Relaxed surfaces of Er2RhSi3 (Fmmm)

Miller indices refer to the conventional cell with roughly a = 8.1 Å, b = 14.0 Å, c = 15.6 Å. A slab's termination, or an adsorbate's site, needn't be the most stable one. Unless it was free, the lattice is the bulk crystal's, which may come from another functional.

A (011) slab (16 Er, 8 Rh and 24 Si atoms), relaxed in r2SCAN+rVV10 with the first 24 atoms held:
48
Lattice="8.077 0 0 0 10.5068 0 0 0 24.0213" pbc="T T F"
Si 0 1.11 10.286
Rh 4.039 1.064 10.329
Si 2.018 6.347 10.304
Si 6.059 6.347 10.304
Er 0 4.136 10.712
Er 4.039 4.109 10.736
Er 2.019 9.376 10.724
Er 6.058 9.376 10.724
Si 2.02 1.898 11.144
Si 6.057 1.898 11.144
Rh 0 7.182 11.119
Si 4.039 7.136 11.162
Si 2.02 3.452 12.886
Si 6.057 3.452 12.886
Si 0 8.686 12.9
Rh 4.039 8.734 12.859
Er 0 1.197 13.334
Er 4.039 1.197 13.334
Er 2.019 6.45 13.334
Er 6.058 6.45 13.334
Si 0 4.215 13.767
Rh 4.039 4.166 13.808
Si 2.02 9.448 13.781
Si 6.057 9.448 13.781
Si 4.039 3.98 7.672
Si 2.008 9.202 7.706
Si 6.069 9.202 7.706
Rh 0 4.053 7.908
Er 0 7.117 8.192
Er 4.039 7.109 8.161
Er 2.028 1.834 8.255
Er 6.049 1.834 8.255
Si 2.065 4.845 8.468
Si 6.012 4.845 8.468
Rh 0 10.135 8.498
Si 4.039 10.072 8.476
Si 1.997 0.467 15.629
Si 6.08 0.467 15.629
Rh 0 5.682 15.574
Si 4.039 5.738 15.601
Er 4.039 8.722 15.833
Rh 4.039 1.514 15.916
Er 1.948 3.541 15.855
Er 6.13 3.541 15.855
Er 0 8.706 15.887
Si 2.001 6.643 16.332
Si 6.076 6.643 16.332
Si 0 1.313 16.399

A (113) slab (24 Er, 12 Rh and 36 Si atoms), relaxed in r2SCAN+rVV10 with the first 30 atoms held:
72
Lattice="8.0758 0 0 -2.0171 13.0982 0 0 0 27.8418" pbc="T T F"
Si 4.041 7.243 11.636
Si 0 7.254 11.65
Er 0.001 10.297 11.827
Er 4.039 10.297 11.827
Si 2.02 0.241 12.005
Si 6.055 0.252 12.018
Rh 2.021 12.368 12.652
Si 6.059 12.415 12.717
Er 4.038 2.347 12.874
Er 0 2.358 12.889
Si -0.002 5.376 13.032
Si 4.039 5.386 13.046
Si 2.02 4.441 13.731
Rh 6.058 4.49 13.795
Er 2.02 7.495 13.921
Er 6.057 7.495 13.921
Rh 6.057 10.501 14.047
Si 2.019 10.55 14.111
Si 0 9.605 14.795
Si 4.041 9.615 14.81
Er 0.001 12.644 14.968
Er 4.039 12.633 14.953
Si 6.056 2.576 15.125
Rh 2.018 2.623 15.19
Si 0.002 1.641 15.823
Si 4.036 1.652 15.837
Er 0 4.694 16.015
Er 4.038 4.694 16.015
Si -0.002 7.748 16.206
Si 4.039 7.737 16.192
Er 6.074 3.293 7.86
Si 1.939 6.024 7.994
Si 6.008 6.287 8.338
Rh -0.11 5.032 8.632
Si 3.944 5.036 8.57
Er 0.104 8.103 8.731
Er 3.872 8.091 8.709
Si -0.006 11.11 8.901
Si 4.058 11.128 8.893
Si 6.055 10.077 9.507
Rh 2.028 10.128 9.624
Si 0.066 3.001 9.809
Rh 4.125 2.98 9.809
Er -1.988 13.028 9.785
Er 2.039 13.024 9.775
Si 6.102 2.05 10.543
Si 2.073 2.065 10.502
Rh 6.052 7.99 10.652
Er 1.997 5.068 10.799
Er 6.041 5.004 10.918
Si 2.017 8.18 10.957
Si 2.014 6.797 16.871
Er 6.074 10.036 16.943
Er 2.053 9.882 17.041
Rh 6.045 7.019 17.204
Si 2.047 12.9 17.252
Si -1.979 12.965 17.38
Rh 0.072 12.011 18.034
Si 4.084 11.987 18.031
Er 2.026 1.989 18.058
Er 6.057 1.966 18.053
Rh 2.008 4.869 18.236
Si 6.045 4.924 18.327
Si -0.031 3.885 18.945
Si 4.046 3.877 18.958
Er 0.098 6.907 19.121
Er 3.856 6.892 19.12
Rh 3.948 9.975 19.242
Si -0.066 9.957 19.265
Si 5.979 8.704 19.422
Si 1.951 8.94 19.918
Er 1.984 11.827 19.991

A (001) slab (16 Er, 8 Rh and 24 Si atoms), relaxed in r2SCAN+rVV10:
48
Lattice="8.0758 0 0 4.0366 6.9946 0 0 0 30.9624" pbc="T T F"
Er 0 0 7.926
Er 2.018 3.497 7.929
Si 6.013 1.129 9.544
Rh 1.91 1.228 9.511
Si 4.028 2.276 9.547
Si 8.085 4.718 9.547
Rh 10.203 5.767 9.511
Si 6.099 5.865 9.544
Si 7.963 2.395 9.584
Si 4.149 4.6 9.584
Er 4.038 0 11.526
Er 0 0 11.562
Er 2.018 3.497 11.564
Er 6.056 3.497 11.582
Rh 2.013 1.166 13.504
Si 6.051 1.16 13.517
Si 4.032 2.324 13.506
Si 8.075 2.333 13.52
Si 4.037 4.661 13.52
Si 8.08 4.671 13.506
Si 6.062 5.835 13.517
Rh 10.099 5.828 13.504
Er 0 0 15.466
Er 4.038 0 15.484
Er 2.018 3.497 15.479
Er 6.056 3.497 15.496
Si 6.057 1.164 17.443
Si 8.081 2.338 17.445
Si 4.031 4.657 17.445
Si 6.056 5.831 17.443
Si 2.024 1.173 17.456
Rh 4.043 2.331 17.458
Rh 8.07 4.664 17.458
Si 10.089 5.821 17.456
Er 0 0 19.381
Er 4.038 0 19.398
Er 2.018 3.497 19.436
Er 6.056 3.497 19.401
Si 6.169 1.102 21.378
Si 2.028 1.221 21.415
Si 8.119 2.368 21.419
Si 3.993 4.626 21.419
Si 10.084 5.774 21.415
Si 5.944 5.892 21.378
Rh 4.147 2.269 21.452
Rh 7.966 4.725 21.452
Er 4.038 0 23.034
Er 6.056 3.497 23.037

A (102) slab (32 Er, 16 Rh and 48 Si atoms), relaxed in r2SCAN+rVV10 with the first 36 atoms held:
96
Lattice="13.2526 0 0 -5.8716 11.8809 0 0 0 26.5605" pbc="T T F"
Rh -0.107 2.81 11.831
Rh 4.814 10.732 11.831
Si 5.937 1.799 11.871
Er 2.934 2.294 11.874
Si 1.16 4.767 11.876
Er -1.847 5.264 11.874
Si 8.399 5.761 11.871
Rh -3.586 7.717 11.917
Er 6.625 8.234 11.874
Si 3.622 8.729 11.876
Er 1.844 11.204 11.874
Rh -1.127 11.677 11.917
Er 13.1 0.095 13.267
Si 10.117 0.574 13.294
Si 11.349 2.557 13.294
Er 8.33 3.058 13.28
Si 5.311 3.56 13.266
Si 6.542 5.543 13.266
Er 3.56 6.022 13.293
Si 0.554 6.515 13.296
Si 1.786 8.498 13.296
Er -1.232 8.999 13.28
Si -4.25 9.5 13.265
Si -3.018 11.482 13.265
Rh -1.338 6.32 14.644
Rh 1.122 10.28 14.644
Si 8.261 0.355 14.689
Er 5.254 0.853 14.687
Si 2.247 1.35 14.685
Rh 3.514 3.306 14.73
Er 0.473 3.823 14.687
Si 10.722 4.318 14.689
Er 8.944 6.793 14.687
Rh 5.974 7.266 14.73
Si 7.166 9.268 14.685
Er 4.163 9.763 14.687
Si 10.273 0.498 7.714
Si 11.486 2.45 7.714
Er 13.096 0.097 7.834
Er 8.468 2.972 7.818
Si 5.531 3.456 7.852
Si 6.733 5.391 7.852
Rh 8.321 0.294 9
Si 2.343 1.143 8.951
Rh 3.546 3.153 9.027
Rh 10.804 4.291 9
Rh 6.126 7.305 9.027
Si 7.395 9.274 8.951
Er 0.504 3.689 9.128
Si -1.099 6.198 9.06
Er 4.298 9.795 9.128
Si 1.338 10.12 9.06
Er 5.336 0.799 9.205
Er 9.029 6.743 9.205
Si 2.961 5.005 10.321
Si 4.206 7.009 10.321
Er 1.191 7.493 10.441
Si -1.788 7.961 10.394
Si -0.548 9.956 10.394
Si 0.572 1.033 10.501
Er 10.778 1.537 10.506
Si 7.786 2.016 10.471
Si 9.023 4.008 10.471
Er 5.932 4.548 10.53
Er -3.577 10.455 10.509
Si 6.708 10.911 10.501
Er 10.683 1.596 16.032
Si 0.432 1.12 16.138
Si 7.635 2.109 16.094
Si 8.873 4.102 16.094
Er 5.862 4.591 16.053
Si 2.824 5.097 16.118
Si 4.062 7.091 16.118
Er 1.106 7.546 16.094
Er -3.657 10.505 16.093
Si 6.568 10.998 16.138
Si -1.915 8.034 16.18
Si -0.67 10.039 16.18
Er 2.867 2.424 17.408
Er -1.983 5.306 17.426
Er 6.478 8.236 17.408
Er 1.746 11.308 17.426
Rh 5.791 1.836 17.503
Si 0.929 4.914 17.469
Rh 8.301 5.875 17.503
Si -3.822 7.928 17.508
Si 3.387 8.871 17.469
Si -1.42 11.795 17.508
Rh -0.135 2.826 17.589
Rh 4.788 10.749 17.589
Er 12.698 0.344 18.767
Si 9.835 0.742 18.788
Si 11.074 2.735 18.788
Er 8.228 3.122 18.765
Si 5.282 3.643 18.849
Si 6.455 5.532 18.849

A (012) slab (24 Er, 12 Rh and 36 Si atoms), relaxed in r2SCAN+rVV10 with the first 28 atoms held:
72
Lattice="8.077 0 0 4.0385 16.035 0 0 0 25.5396" pbc="T T F"
Er 2.019 4.967 11.06
Er 6.058 4.967 11.06
Er 6.058 12.985 11.06
Er 10.096 12.985 11.06
Si 2.02 1.987 11.613
Si 6.057 1.987 11.613
Si 6.057 9.984 11.649
Si 10.097 9.984 11.649
Rh 4.039 11.038 12.147
Si 8.077 2.995 12.198
Si 8.077 11.009 12.203
Rh 4.039 2.962 12.252
Er 0 0 12.77
Er 4.039 0 12.77
Er 4.039 8.026 12.754
Er 8.077 8.009 12.786
Si 4.039 5.026 13.336
Si 4.039 13.04 13.342
Rh 8.077 13.073 13.288
Rh 8.077 4.997 13.392
Si 2.018 6.051 13.891
Si 6.059 6.051 13.891
Si 6.059 14.048 13.927
Si 10.095 14.048 13.927
Er 2.019 3.05 14.48
Er 6.058 3.05 14.48
Er 6.058 11.068 14.48
Er 10.096 11.068 14.48
Er 6.038 6.624 7.874
Er 10.051 14.618 7.93
Si 5.998 3.728 8.303
Si 10.023 11.737 8.297
Si 1.953 3.769 8.386
Si 6.002 11.706 8.359
Si 3.964 4.868 8.742
Rh 7.984 4.87 8.734
Rh 3.965 12.829 8.848
Si 7.998 12.849 8.765
Er 8.063 1.989 9.409
Er 4.009 9.968 9.405
Er 8.067 9.955 9.412
Er 4.022 1.973 9.452
Si 8.125 6.943 9.817
Rh 4.114 7.002 9.815
Si 4.093 14.983 9.794
Rh 8.153 14.954 9.917
Si 2.048 7.954 10.405
Si 6.09 15.98 10.399
Si 6.096 7.94 10.505
Si 10.145 15.972 10.501
Si 1.954 0.066 15.03
Si 6.008 0.054 15.141
Si 2.078 8.088 15.052
Si 6.105 8.085 15.121
Rh 3.948 1.08 15.623
Si 8.009 1.051 15.747
Rh 8.164 9.032 15.725
Si 4.106 9.094 15.731
Er 4.096 6.078 16.132
Er 8.124 6.072 16.135
Er 3.988 14.05 16.134
Er 8.032 14.067 16.09
Rh 8.18 3.211 16.682
Si 4.133 3.181 16.778
Rh 3.944 11.174 16.802
Si 7.99 11.167 16.793
Si 2.113 4.322 17.246
Si 6.134 4.3 17.169
Si 5.979 12.288 17.172
Si 10.018 12.3 17.222
Er 2.054 1.42 17.611
Er 10.08 9.428 17.667
